Relaxed point defects in NaBa7Bi3Se3 (R3)

Each is one defect in a periodic cell, named by the atoms that it adds and removes. Nearby atoms may have rearranged, and its site needn't be the most stable one. Unless it was free, the lattice is the bulk crystal's, which may come from another functional.

One Se vacancy (Ba35Bi15Na5Se14), relaxed in r2SCAN:
69
Lattice="-14.4063 0 0 7.2032 12.4763 0 -14.4063 -8.3175 -15.2227" pbc="T T T"
Na -7.278 4.174 -14.756
Se -13.499 -2.712 -14.321
Se -17.221 0.593 -14.285
Se -12.477 2.146 -14.296
Ba -19.022 -6.88 -14.043
Ba -25.27 -5.047 -13.972
Ba -20.533 -0.572 -13.994
Bi -22.52 -6.86 -13.005
Bi -18.784 -3.623 -12.981
Bi -23.486 -2.027 -13.001
Ba -15.264 -4.951 -12.668
Ba -9.587 1.644 -12.687
Ba -14.397 0.005 -12.603
Ba -18.297 3.301 -12.632
Na -21.597 -4.167 -11.835
Se -12.45 -6.122 -11.208
Se -20.69 1.372 -11.234
Ba -11.784 -2.693 -10.921
Ba -18.054 -0.881 -10.948
Ba -13.404 3.611 -10.928
Bi -15.296 -2.68 -9.961
Bi -11.58 0.623 -9.962
Bi -16.311 2.141 -9.942
Ba -18.307 -4.96 -9.558
Ba -8.115 -0.835 -9.576
Ba -7.173 4.117 -9.571
Ba -16.822 5.873 -9.577
Na -14.383 0.022 -8.789
Se -10.014 -3.552 -8.192
Se -19.682 -2.034 -8.204
Se -13.519 5.589 -8.188
Ba -4.606 1.424 -7.879
Ba -6.147 7.762 -7.923
Ba -10.895 3.241 -7.795
Bi -9.1 6.278 -6.966
Bi -8.111 1.447 -6.892
Bi -4.42 4.723 -6.915
Ba -16.808 -2.446 -6.547
Ba -11.068 -0.876 -6.529
Ba -15.342 3.333 -6.528
Ba -0.011 8.322 -6.481
Na -7.218 4.159 -5.747
Se -13.517 -2.74 -5.167
Se -17.229 0.589 -5.154
Se -12.509 2.133 -5.118
Ba -11.805 5.612 -4.859
Ba -3.671 7.427 -4.851
Ba -6.148 -0.548 -4.835
Bi -0.908 5.635 -3.872
Bi -11.603 8.886 -3.872
Bi -9.094 -2.027 -3.849
Ba -9.638 1.682 -3.475
Ba -3.879 3.292 -3.511
Ba -8.116 7.483 -3.516
Ba -14.42 -0.01 -3.416
Na 0.011 8.321 -2.674
Se -6.315 1.416 -2.104
Se -10.006 4.752 -2.136
Se -5.286 6.297 -2.109
Ba -3.651 -0.9 -1.806
Ba -13.351 3.615 -1.828
Ba -4.603 9.759 -1.794
Bi -1.895 2.156 -0.857
Bi -11.653 0.568 -0.792
Bi -8.095 9.764 -0.83
Ba -2.421 5.849 -0.471
Ba 3.359 7.444 -0.476
Ba -7.213 4.152 -0.421
Ba -0.933 11.641 -0.444
